Relaxed structures from a DFT study of an adlayer of SiCl on Ni/Si-terminated NiSi(111)

They can include metastable forms and reference structures, such as a clean host or a free molecule. Learned potentials proposed many of the starting structures, and made any amorphous part.

A slab (Cl11Ni42Si59), relaxed in rev-vdW-DF2 with the first 51 atoms held:
112
Lattice="12.2077 0 0 -3.6401 9.4845 0 0 0 27.5" pbc="T T F"
Si 10.925 0.632 6
Si 5.643 3.794 6
Si 0.36 6.955 6
Ni 10.224 2.833 6.214
Ni 4.942 5.995 6.214
Ni -0.341 9.156 6.214
Si 5.426 0.475 6.349
Si 0.144 3.637 6.349
Si 7.069 6.798 6.349
Si 1.746 1.488 6.425
Si 8.671 4.65 6.425
Si 3.389 7.811 6.425
Ni 3.874 2.291 6.56
Ni -1.409 5.453 6.56
Ni 5.516 8.614 6.56
Si 8.455 1.331 6.774
Si 3.172 4.492 6.774
Si -2.11 7.654 6.774
Ni 6.365 2.25 7.511
Ni 1.083 5.412 7.511
Ni 8.008 8.573 7.511
Ni -0.119 1.743 7.78
Ni 6.806 4.905 7.78
Ni 1.523 8.066 7.78
Si 9.998 2.662 8.517
Si 4.716 5.824 8.517
Si -0.567 8.985 8.517
Ni 2.372 1.702 8.731
Ni 9.297 4.863 8.731
Ni 4.015 8.025 8.731
Si 6.102 0.357 8.942
Si 4.499 2.505 8.866
Si 0.82 3.518 8.942
Si -0.783 5.667 8.866
Si 7.745 6.68 8.942
Si 6.142 8.828 8.866
Ni 8.229 1.16 9.077
Ni 2.947 4.321 9.077
Ni -2.336 7.483 9.077
Si 0.603 0.2 9.291
Si 7.528 3.361 9.291
Si 2.246 6.522 9.291
Ni 10.721 1.119 10.028
Ni 5.438 4.28 10.028
Ni 0.156 7.441 10.028
Ni 4.236 0.612 10.296
Ni -1.046 3.773 10.296
Ni 5.879 6.934 10.296
Si 2.147 1.531 11.033
Si 9.072 4.692 11.033
Si 3.789 7.854 11.033
Ni 6.714 0.557 11.186
Ni 1.401 3.713 11.282
Ni 8.347 6.912 11.273
Si 8.851 1.42 11.39
Si 3.568 4.483 11.412
Si -0.146 5.558 11.408
Si -1.71 7.734 11.411
Si 6.778 8.733 11.424
Si 5.156 2.382 11.485
Ni 2.003 6.302 11.522
Ni 0.359 0.02 11.555
Ni 7.277 3.194 11.625
Si 6.649 5.409 11.754
Si 1.245 8.514 11.833
Si -0.345 2.247 11.886
Ni 4.539 6.281 12.518
Ni 2.798 0.001 12.696
Ni 9.722 3.148 12.729
Ni 3.284 2.636 12.838
Ni -2.018 5.827 12.77
Ni 4.887 8.992 12.779
Si 6.414 0.265 13.426
Ni 7.299 8.884 13.645
Ni 0.511 5.779 13.675
Si 2.7 6.629 13.669
Si 8.146 6.735 13.706
Si 0.802 0.279 13.848
Ni 5.693 2.479 13.841
Si 1.36 3.622 13.764
Si 7.802 3.374 13.921
Ni 6.293 5.077 13.922
Si -1.014 7.494 13.982
Si 9.359 1.167 14.145
Ni -0.626 2.045 14.179
Si 4.157 4.335 14.164
Ni 1.186 8.276 14.217
Si -1.164 4.395 14.338
Si 5.688 7.373 14.288
Si 3.987 1.064 14.475
Si 7.204 1.528 15.461
Si 7.97 5.227 15.538
Si 0.94 2.5 15.783
Si 1.157 6.422 15.754
Si -2.076 8.515 15.752
Si 2.591 8.826 16.002
Si 10.436 1.967 16.153
Si 3.275 5.367 16.153
Si 4.428 7.393 16.295
Si 2.589 0.988 16.426
Si 9.878 4.219 16.433
Cl 6.639 5.362 17.133
Cl 8.845 7.786 17.191
Cl 7.359 2.302 17.408
Cl -0.129 6.723 17.384
Cl 0.443 3.583 17.528
Cl 10.624 0.891 17.882
Cl 3.581 4.317 17.932
Cl 1.883 9.197 17.931
Cl 5.037 7.827 18.234
Cl 2.707 1.09 18.488
Cl 9.751 4.685 18.455

A slab (Cl11Ni42Si59), relaxed in rev-vdW-DF2 with the first 51 atoms held:
112
Lattice="12.2077 0 0 -3.6401 9.4845 0 0 0 27.5" pbc="T T F"
Si 10.925 0.632 6
Si 5.643 3.794 6
Si 0.36 6.955 6
Ni 10.224 2.833 6.214
Ni 4.942 5.995 6.214
Ni -0.341 9.156 6.214
Si 5.426 0.475 6.349
Si 0.144 3.637 6.349
Si 7.069 6.798 6.349
Si 1.746 1.488 6.425
Si 8.671 4.65 6.425
Si 3.389 7.811 6.425
Ni 3.874 2.291 6.56
Ni -1.409 5.453 6.56
Ni 5.516 8.614 6.56
Si 8.455 1.331 6.774
Si 3.172 4.492 6.774
Si -2.11 7.654 6.774
Ni 6.365 2.25 7.511
Ni 1.083 5.412 7.511
Ni 8.008 8.573 7.511
Ni -0.119 1.743 7.78
Ni 6.806 4.905 7.78
Ni 1.523 8.066 7.78
Si 9.998 2.662 8.517
Si 4.716 5.824 8.517
Si -0.567 8.985 8.517
Ni 2.372 1.702 8.731
Ni 9.297 4.863 8.731
Ni 4.015 8.025 8.731
Si 6.102 0.357 8.942
Si 4.499 2.505 8.866
Si 0.82 3.518 8.942
Si -0.783 5.667 8.866
Si 7.745 6.68 8.942
Si 6.142 8.828 8.866
Ni 8.229 1.16 9.077
Ni 2.947 4.321 9.077
Ni -2.336 7.483 9.077
Si 0.603 0.2 9.291
Si 7.528 3.361 9.291
Si 2.246 6.522 9.291
Ni 10.721 1.119 10.028
Ni 5.438 4.28 10.028
Ni 0.156 7.441 10.028
Ni 4.236 0.612 10.296
Ni -1.046 3.773 10.296
Ni 5.879 6.934 10.296
Si 2.147 1.531 11.033
Si 9.072 4.692 11.033
Si 3.789 7.854 11.033
Ni 1.43 3.712 11.184
Ni 8.38 6.894 11.211
Ni 6.693 0.556 11.263
Si 8.84 1.397 11.355
Si 3.567 4.468 11.441
Si -1.707 7.689 11.385
Si 6.826 8.725 11.409
Si 5.158 2.395 11.53
Si -0.157 5.553 11.472
Ni 0.367 0.029 11.579
Ni 1.986 6.315 11.565
Ni 7.294 3.206 11.703
Si 6.642 5.401 11.746
Si -0.318 2.233 11.849
Si 1.287 8.53 11.899
Ni 9.844 3.162 12.53
Ni 4.537 6.257 12.533
Ni -0.78 9.477 12.532
Ni 4.974 8.888 12.742
Ni 3.315 2.646 13.041
Ni -1.985 5.82 12.968
Si 1.232 3.641 13.443
Si 8.058 6.77 13.48
Si 6.606 0.129 13.577
Si 2.691 6.613 13.714
Si 9.46 1.24 13.816
Ni 0.495 5.77 13.814
Ni 7.335 8.912 13.802
Ni 5.839 2.436 13.913
Ni 6.476 5.042 13.942
Si -2.713 9.332 13.854
Si 7.945 3.108 14.038
Si -1.01 7.614 14.052
Si 4.244 0.924 14.235
Ni -0.478 1.959 14.204
Si 4.305 4.41 14.274
Si 5.721 7.296 14.286
Si -1.116 4.232 14.388
Ni 1.264 8.175 14.619
Si 1.944 1.755 14.808
Si 8.798 5.064 14.918
Si 10.826 0.39 15.863
Si 1.241 6.208 15.908
Si -0.604 9.158 15.888
Si 6.572 1.718 16.008
Si 10.781 2.872 16.282
Si 4.611 7.392 16.332
Si 3.398 5.392 16.365
Si 2.705 8.807 16.397
Cl 2.074 2.784 16.621
Si 8.873 1.584 16.657
Cl 8.671 5.71 16.881
Cl 8.507 9.195 17.329
Cl -0.08 6.234 17.501
Cl 5.71 2.795 17.564
Cl -0.522 9.478 17.91
Cl 5.796 7.426 18.024
Cl -0.641 3.175 18.164
Cl 3.431 4.896 18.406
Cl 2.437 8.57 18.47
Cl 8.755 1.355 18.728

A slab (Cl12Ni42Si60), relaxed in rev-vdW-DF2 with the first 51 atoms held:
114
Lattice="12.2077 0 0 -3.6401 9.4845 0 0 0 27.5" pbc="T T F"
Si 10.925 0.632 6
Si 5.643 3.794 6
Si 0.36 6.955 6
Ni 10.224 2.833 6.214
Ni 4.942 5.995 6.214
Ni -0.341 9.156 6.214
Si 5.426 0.475 6.349
Si 0.144 3.637 6.349
Si 7.069 6.798 6.349
Si 1.746 1.488 6.425
Si 8.671 4.65 6.425
Si 3.389 7.811 6.425
Ni 3.874 2.291 6.56
Ni -1.409 5.453 6.56
Ni 5.516 8.614 6.56
Si 8.455 1.331 6.774
Si 3.172 4.492 6.774
Si -2.11 7.654 6.774
Ni 6.365 2.25 7.511
Ni 1.083 5.412 7.511
Ni 8.008 8.573 7.511
Ni -0.119 1.743 7.78
Ni 6.806 4.905 7.78
Ni 1.523 8.066 7.78
Si 9.998 2.662 8.517
Si 4.716 5.824 8.517
Si -0.567 8.985 8.517
Ni 2.372 1.702 8.731
Ni 9.297 4.863 8.731
Ni 4.015 8.025 8.731
Si 6.102 0.357 8.942
Si 4.499 2.505 8.866
Si 0.82 3.518 8.942
Si -0.783 5.667 8.866
Si 7.745 6.68 8.942
Si 6.142 8.828 8.866
Ni 8.229 1.16 9.077
Ni 2.947 4.321 9.077
Ni -2.336 7.483 9.077
Si 0.603 0.2 9.291
Si 7.528 3.361 9.291
Si 2.246 6.522 9.291
Ni 10.721 1.119 10.028
Ni 5.438 4.28 10.028
Ni 0.156 7.441 10.028
Ni 4.236 0.612 10.296
Ni -1.046 3.773 10.296
Ni 5.879 6.934 10.296
Si 2.147 1.531 11.033
Si 9.072 4.692 11.033
Si 3.789 7.854 11.033
Ni 6.68 0.565 11.248
Ni 1.403 3.712 11.193
Ni 8.403 6.891 11.189
Si 8.819 1.332 11.308
Si -1.668 7.783 11.439
Si 5.06 2.376 11.505
Si 3.56 4.421 11.486
Si -0.156 5.561 11.459
Ni 2.036 6.27 11.516
Si 6.893 8.707 11.491
Ni 0.413 0.03 11.6
Ni 7.244 3.141 11.586
Si 6.651 5.373 11.736
Si 1.366 8.536 11.812
Si -0.341 2.222 11.882
Ni 3.052 0.081 12.549
Ni 9.742 3.134 12.488
Ni 4.552 6.208 12.608
Ni 5.029 8.773 12.831
Ni -1.969 5.77 13.021
Ni 3.26 2.668 13.155
Si 8.191 6.858 13.42
Ni 5.67 1.43 13.533
Si 1.148 3.671 13.459
Si 2.686 6.875 13.625
Si 9.486 1.209 13.658
Ni 0.585 5.902 13.679
Si 7.605 2.777 13.829
Ni 6.487 4.923 13.94
Si -1.02 7.744 13.882
Ni 7.445 8.964 14.013
Ni -0.697 2.222 14.208
Ni 1.17 8.453 14.164
Si 4.019 4.617 14.295
Si 5.904 7.188 14.326
Si 3.405 9.362 14.397
Si 8.786 4.791 14.645
Si 1.594 1.711 14.838
Si -0.883 4.562 14.781
Si 3.931 0.96 14.938
Si -2.744 8.865 15.071
Si 5.531 3.027 15.153
Si 1.372 6.835 15.792
Si 10.486 0.607 15.939
Si 9.845 2.969 15.89
Si 3.33 5.667 16.379
Cl 8.313 5.864 16.449
Si 4.613 9.46 16.49
Cl 1.553 2.904 16.613
Si 5.075 7.193 16.552
Si -0.537 5.98 16.772
Si -1.786 8.002 17.078
Si 3.609 0.144 17.243
Cl 6.098 3.04 17.15
Cl 11.527 0.585 17.743
Cl 9.731 3.394 17.92
Cl 1.649 8.507 17.943
Cl 3.317 4.896 18.313
Cl 6.114 6.886 18.317
Cl 7.965 0.633 18.436
Cl -0.054 5.327 18.681
Cl 3.367 1.379 18.88
Cl -2.506 7.8 19.022

A slab (Cl12Ni42Si60), relaxed in rev-vdW-DF2 with the first 51 atoms held:
114
Lattice="12.2077 0 0 -3.6401 9.4845 0 0 0 27.5" pbc="T T F"
Si 10.925 0.632 6
Si 5.643 3.794 6
Si 0.36 6.955 6
Ni 10.224 2.833 6.214
Ni 4.942 5.995 6.214
Ni -0.341 9.156 6.214
Si 5.426 0.475 6.349
Si 0.144 3.637 6.349
Si 7.069 6.798 6.349
Si 1.746 1.488 6.425
Si 8.671 4.65 6.425
Si 3.389 7.811 6.425
Ni 3.874 2.291 6.56
Ni -1.409 5.453 6.56
Ni 5.516 8.614 6.56
Si 8.455 1.331 6.774
Si 3.172 4.492 6.774
Si -2.11 7.654 6.774
Ni 6.365 2.25 7.511
Ni 1.083 5.412 7.511
Ni 8.008 8.573 7.511
Ni -0.119 1.743 7.78
Ni 6.806 4.905 7.78
Ni 1.523 8.066 7.78
Si 9.998 2.662 8.517
Si 4.716 5.824 8.517
Si -0.567 8.985 8.517
Ni 2.372 1.702 8.731
Ni 9.297 4.863 8.731
Ni 4.015 8.025 8.731
Si 6.102 0.357 8.942
Si 4.499 2.505 8.866
Si 0.82 3.518 8.942
Si -0.783 5.667 8.866
Si 7.745 6.68 8.942
Si 6.142 8.828 8.866
Ni 8.229 1.16 9.077
Ni 2.947 4.321 9.077
Ni -2.336 7.483 9.077
Si 0.603 0.2 9.291
Si 7.528 3.361 9.291
Si 2.246 6.522 9.291
Ni 10.721 1.119 10.028
Ni 5.438 4.28 10.028
Ni 0.156 7.441 10.028
Ni 4.236 0.612 10.296
Ni -1.046 3.773 10.296
Ni 5.879 6.934 10.296
Si 2.147 1.531 11.033
Si 9.072 4.692 11.033
Si 3.789 7.854 11.033
Ni 6.708 0.558 11.184
Ni 1.422 3.711 11.257
Ni 8.334 6.912 11.331
Si 8.829 1.311 11.415
Si 5.134 2.402 11.429
Si 3.568 4.544 11.414
Si -1.699 7.645 11.444
Si -0.051 5.525 11.466
Ni 0.405 0.002 11.624
Ni 7.301 3.164 11.569
Ni 2.04 6.327 11.57
Si 6.772 8.717 11.552
Si -0.314 2.188 11.714
Si 6.609 5.347 11.787
Si 1.33 8.539 11.796
Ni 9.847 3.088 12.399
Ni -0.764 9.465 12.544
Ni 4.461 6.303 12.639
Ni 3.202 2.693 12.812
Ni -1.885 5.657 12.765
Ni 4.9 8.992 13.048
Si 6.364 0.58 13.407
Si 1.092 3.363 13.621
Ni 5.562 2.63 13.677
Si 8.295 6.342 13.713
Ni 7.664 8.619 13.732
Si 2.547 6.741 13.82
Si 1.136 0.566 13.909
Ni 11.481 1.809 13.905
Si -0.943 7.447 13.938
Si 9.174 1.593 13.962
Ni 6.429 4.935 14.01
Si 4.181 4.402 14.12
Ni 1.095 8.461 14.065
Si -1.278 4.003 14.246
Si 5.898 7.161 14.265
Si 3.896 1.147 14.366
Ni 0.538 5.666 14.408
Si 7.355 2.708 15.004
Si 3.402 8.62 15.139
Si -2.8 8.088 15.225
Si 10.685 0.405 15.597
Si 2.36 4.881 15.574
Si 7.872 4.908 15.793
Si 5.456 8.297 16.276
Si 10.074 4.478 16.363
Si 6.549 1.089 16.545
Cl 1.568 3.14 16.512
Si -0.393 6.04 16.624
Si 4.243 1.39 16.689
Cl 3.096 6.08 17.139
Si -1.786 7.806 17.334
Cl 11.764 0.733 17.368
Cl 6.898 5.281 17.569
Cl 4.476 3.213 17.692
Cl 9.865 3.215 17.977
Si 3.101 0.081 18.27
Cl 5.486 7.993 18.313
Cl 7.283 1.176 18.475
Cl 0.292 5.375 18.505
Cl 9.304 7.139 18.947
Cl 0.902 8.636 19.425
Cl 2.018 1.292 19.539

A slab (Cl12Ni42Si60), relaxed in rev-vdW-DF2 with the first 51 atoms held:
114
Lattice="12.2077 0 0 -3.6401 9.4845 0 0 0 27.5" pbc="T T F"
Si 10.925 0.632 6
Si 5.643 3.794 6
Si 0.36 6.955 6
Ni 10.224 2.833 6.214
Ni 4.942 5.995 6.214
Ni -0.341 9.156 6.214
Si 5.426 0.475 6.349
Si 0.144 3.637 6.349
Si 7.069 6.798 6.349
Si 1.746 1.488 6.425
Si 8.671 4.65 6.425
Si 3.389 7.811 6.425
Ni 3.874 2.291 6.56
Ni -1.409 5.453 6.56
Ni 5.516 8.614 6.56
Si 8.455 1.331 6.774
Si 3.172 4.492 6.774
Si -2.11 7.654 6.774
Ni 6.365 2.25 7.511
Ni 1.083 5.412 7.511
Ni 8.008 8.573 7.511
Ni -0.119 1.743 7.78
Ni 6.806 4.905 7.78
Ni 1.523 8.066 7.78
Si 9.998 2.662 8.517
Si 4.716 5.824 8.517
Si -0.567 8.985 8.517
Ni 2.372 1.702 8.731
Ni 9.297 4.863 8.731
Ni 4.015 8.025 8.731
Si 6.102 0.357 8.942
Si 4.499 2.505 8.866
Si 0.82 3.518 8.942
Si -0.783 5.667 8.866
Si 7.745 6.68 8.942
Si 6.142 8.828 8.866
Ni 8.229 1.16 9.077
Ni 2.947 4.321 9.077
Ni -2.336 7.483 9.077
Si 0.603 0.2 9.291
Si 7.528 3.361 9.291
Si 2.246 6.522 9.291
Ni 10.721 1.119 10.028
Ni 5.438 4.28 10.028
Ni 0.156 7.441 10.028
Ni 4.236 0.612 10.296
Ni -1.046 3.773 10.296
Ni 5.879 6.934 10.296
Si 2.147 1.531 11.033
Si 9.072 4.692 11.033
Si 3.789 7.854 11.033
Ni 1.411 3.73 11.201
Ni 6.668 0.555 11.319
Ni 8.356 6.886 11.299
Si 8.831 1.327 11.376
Si 3.55 4.543 11.382
Si -1.695 7.71 11.373
Si 6.801 8.716 11.444
Si 5.121 2.398 11.468
Ni 7.265 3.13 11.517
Si -0.069 5.541 11.491
Ni 0.387 0.01 11.607
Ni 2.026 6.368 11.606
Si -0.316 2.178 11.846
Si 6.599 5.399 11.807
Si 1.24 8.558 11.795
Ni 9.797 3.091 12.497
Ni 4.44 6.299 12.608
Ni 2.733 0.014 12.719
Ni 3.24 2.687 12.782
Ni -1.928 5.651 12.793
Ni 4.918 9 12.831
Si 1.118 3.453 13.506
Si 7.972 3.775 13.579
Si 6.508 0.45 13.703
Si 8.45 6.914 13.678
Ni 7.397 8.934 13.713
Ni 5.775 2.633 13.807
Si -1.093 7.471 13.836
Si 2.526 6.573 13.886
Si 9.408 1.377 14.005
Ni 1.006 8.353 14.001
Si 4.156 4.377 14.068
Ni 6.268 5.205 14.069
Si 5.755 7.368 14.225
Si 4.05 1.158 14.275
Ni -0.409 1.816 14.274
Ni 0.386 5.694 14.31
Si -1.304 3.956 14.374
Si -2.722 9.257 14.474
Si 7.498 2.069 15.419
Si 2.961 8.312 15.435
Si 2.237 4.653 15.47
Si 7.986 5.726 15.624
Si 10.496 0.285 15.838
Si 1.222 2.479 15.888
Si 6.335 3.996 15.985
Si 5.11 8.236 16.303
Si 3.104 1.137 16.396
Si 9.947 4.747 16.367
Si -0.663 6.47 16.446
Si -1.707 8.634 16.619
Cl 1.663 8.516 17.071
Cl 7.74 7.067 17.233
Cl 2.871 5.454 17.274
Cl 7.513 1.307 17.382
Cl 0.525 3.181 17.732
Cl 10.846 0.829 17.792
Cl 5.819 4.356 17.945
Cl 3.901 1.85 18.154
Cl 9.494 3.919 18.201
Cl 4.868 7.757 18.303
Cl -0.059 6.27 18.449
Cl -2.24 8.886 18.628

A slab (Cl13Ni42Si61), relaxed in rev-vdW-DF2 with the first 51 atoms held:
116
Lattice="12.2077 0 0 -3.6401 9.4845 0 0 0 27.5" pbc="T T F"
Si 10.925 0.632 6
Si 5.643 3.794 6
Si 0.36 6.955 6
Ni 10.224 2.833 6.214
Ni 4.942 5.995 6.214
Ni -0.341 9.156 6.214
Si 5.426 0.475 6.349
Si 0.144 3.637 6.349
Si 7.069 6.798 6.349
Si 1.746 1.488 6.425
Si 8.671 4.65 6.425
Si 3.389 7.811 6.425
Ni 3.874 2.291 6.56
Ni -1.409 5.453 6.56
Ni 5.516 8.614 6.56
Si 8.455 1.331 6.774
Si 3.172 4.492 6.774
Si -2.11 7.654 6.774
Ni 6.365 2.25 7.511
Ni 1.083 5.412 7.511
Ni 8.008 8.573 7.511
Ni -0.119 1.743 7.78
Ni 6.806 4.905 7.78
Ni 1.523 8.066 7.78
Si 9.998 2.662 8.517
Si 4.716 5.824 8.517
Si -0.567 8.985 8.517
Ni 2.372 1.702 8.731
Ni 9.297 4.863 8.731
Ni 4.015 8.025 8.731
Si 6.102 0.357 8.942
Si 4.499 2.505 8.866
Si 0.82 3.518 8.942
Si -0.783 5.667 8.866
Si 7.745 6.68 8.942
Si 6.142 8.828 8.866
Ni 8.229 1.16 9.077
Ni 2.947 4.321 9.077
Ni -2.336 7.483 9.077
Si 0.603 0.2 9.291
Si 7.528 3.361 9.291
Si 2.246 6.522 9.291
Ni 10.721 1.119 10.028
Ni 5.438 4.28 10.028
Ni 0.156 7.441 10.028
Ni 4.236 0.612 10.296
Ni -1.046 3.773 10.296
Ni 5.879 6.934 10.296
Si 2.147 1.531 11.033
Si 9.072 4.692 11.033
Si 3.789 7.854 11.033
Ni 6.694 0.554 11.18
Ni 1.415 3.719 11.211
Si 8.821 1.332 11.376
Si 5.134 2.403 11.424
Si 3.551 4.578 11.36
Ni 8.339 6.873 11.388
Si -1.682 7.674 11.418
Ni 7.267 3.171 11.532
Ni 2.036 6.37 11.513
Si 6.791 8.706 11.462
Ni 0.395 -0.001 11.613
Si -0.063 5.512 11.581
Si -0.341 2.191 11.812
Si 6.528 5.419 11.933
Si 1.244 8.575 11.879
Ni 9.739 3.094 12.517
Ni 4.437 6.345 12.625
Ni -0.846 9.476 12.669
Ni 3.248 2.667 12.758
Ni -1.951 5.693 12.845
Ni 4.886 8.95 12.869
Si 6.374 0.592 13.409
Si 1.147 3.317 13.531
Si 7.877 3.941 13.605
Ni 5.749 2.732 13.702
Si 2.006 6.703 13.709
Ni 7.343 8.959 13.727
Si 8.704 7.148 13.78
Si 9.475 1.25 13.949
Si 4.056 4.469 13.868
Si 0.984 0.002 14.112
Ni -0.57 1.885 14.152
Ni 0.28 5.389 14.245
Si -0.938 7.5 14.179
Ni 1.051 8.762 14.278
Si -1.47 3.932 14.44
Ni 6.102 5.213 14.389
Si 3.961 1.447 14.514
Si 5.796 7.438 14.524
Si 3.478 8.208 14.676
Si 7.558 2.104 15.011
Si 2.197 4.769 15.358
Si 8.024 5.701 15.458
Si 0.923 2.449 15.894
Si 11.155 0.701 16.087
Si -0.86 6.12 16.107
Si 0.086 9.121 16.307
Si 3.598 3.003 16.386
Si 5.523 4.383 16.404
Si 9.716 4.532 16.531
Si 1.438 0.304 16.612
Cl 3.787 9.219 16.557
Si 6.249 8.32 16.799
Cl 2.763 6.076 16.96
Cl 6.975 2.72 17.069
Cl 8.051 7.137 17.255
Cl 9.933 1.871 17.447
Cl 0.251 3.638 17.539
Cl 4.8 0.149 18.031
Cl -0.231 6.855 17.969
Cl 5.672 5.243 18.299
Cl 3.211 2.845 18.424
Cl 9.375 4.615 18.605
Cl 1.142 0.048 18.693
Cl 5.724 8.444 18.835

A slab (Cl13Ni42Si61), relaxed in rev-vdW-DF2 with the first 51 atoms held:
116
Lattice="12.2077 0 0 -3.6401 9.4845 0 0 0 27.5" pbc="T T F"
Si 10.925 0.632 6
Si 5.643 3.794 6
Si 0.36 6.955 6
Ni 10.224 2.833 6.214
Ni 4.942 5.995 6.214
Ni -0.341 9.156 6.214
Si 5.426 0.475 6.349
Si 0.144 3.637 6.349
Si 7.069 6.798 6.349
Si 1.746 1.488 6.425
Si 8.671 4.65 6.425
Si 3.389 7.811 6.425
Ni 3.874 2.291 6.56
Ni -1.409 5.453 6.56
Ni 5.516 8.614 6.56
Si 8.455 1.331 6.774
Si 3.172 4.492 6.774
Si -2.11 7.654 6.774
Ni 6.365 2.25 7.511
Ni 1.083 5.412 7.511
Ni 8.008 8.573 7.511
Ni -0.119 1.743 7.78
Ni 6.806 4.905 7.78
Ni 1.523 8.066 7.78
Si 9.998 2.662 8.517
Si 4.716 5.824 8.517
Si -0.567 8.985 8.517
Ni 2.372 1.702 8.731
Ni 9.297 4.863 8.731
Ni 4.015 8.025 8.731
Si 6.102 0.357 8.942
Si 4.499 2.505 8.866
Si 0.82 3.518 8.942
Si -0.783 5.667 8.866
Si 7.745 6.68 8.942
Si 6.142 8.828 8.866
Ni 8.229 1.16 9.077
Ni 2.947 4.321 9.077
Ni -2.336 7.483 9.077
Si 0.603 0.2 9.291
Si 7.528 3.361 9.291
Si 2.246 6.522 9.291
Ni 10.721 1.119 10.028
Ni 5.438 4.28 10.028
Ni 0.156 7.441 10.028
Ni 4.236 0.612 10.296
Ni -1.046 3.773 10.296
Ni 5.879 6.934 10.296
Si 2.147 1.531 11.033
Si 9.072 4.692 11.033
Si 3.789 7.854 11.033
Ni 6.708 0.567 11.211
Ni 1.423 3.732 11.18
Ni 8.356 6.922 11.219
Si 8.815 1.375 11.411
Si 3.575 4.426 11.408
Si -1.708 7.688 11.439
Si -0.164 5.551 11.485
Si 6.825 8.722 11.543
Ni 0.42 0.029 11.602
Si 5.206 2.336 11.579
Ni 7.312 3.16 11.591
Ni 2.011 6.309 11.598
Si -0.308 2.222 11.739
Si 6.661 5.374 11.739
Si 1.377 8.534 11.739
Ni 9.861 3.162 12.504
Ni 4.501 6.21 12.513
Ni -0.684 9.409 12.62
Ni 3.268 2.54 12.872
Ni 4.927 8.868 12.866
Ni -2.071 5.808 12.991
Si 1.219 3.551 13.468
Si 8.057 7.023 13.489
Si 1.45 1.064 13.732
Ni 7.024 1.433 13.658
Si 9.49 1.274 13.812
Ni 0.482 5.739 13.752
Ni 6.348 5.17 13.914
Si 2.649 6.519 13.859
Ni 1.128 8.201 13.936
Ni -0.55 1.991 13.961
Si 4.095 4.376 14.072
Si -1.076 7.556 14.098
Si 4.711 1.035 14.159
Si -1.188 4.177 14.381
Si 5.559 7.234 14.423
Ni 7.047 8.931 14.374
Si 8.53 4.909 14.624
Si 3.246 8.852 14.608
Si 6.116 3.1 14.834
Si 8.43 2.66 15.288
Si 0.053 0.413 15.643
Si 1.185 5.691 15.904
Si -1.72 8.616 16.191
Si 3.667 0.708 16.337
Cl 2.382 2.488 16.366
Si 3.248 4.784 16.498
Cl 8.711 5.912 16.476
Si 4.915 6.378 16.616
Si 6.181 9.206 16.56
Si -0.529 4.29 16.712
Cl 5.768 3.034 16.925
Si 3.966 8.444 16.867
Cl 1.104 7.337 17.23
Si 9.432 1.976 17.256
Si -0.395 2.072 17.27
Cl -1.925 8.054 18.181
Cl 4.211 0.771 18.335
Cl 6.041 5.858 18.267
Cl 7.125 8.71 18.378
Cl 2.971 4.553 18.599
Cl -1.162 4.977 18.567
Cl 3.494 8.941 18.814
Cl 8.604 2.447 19.078
Cl 0.403 1.867 19.163
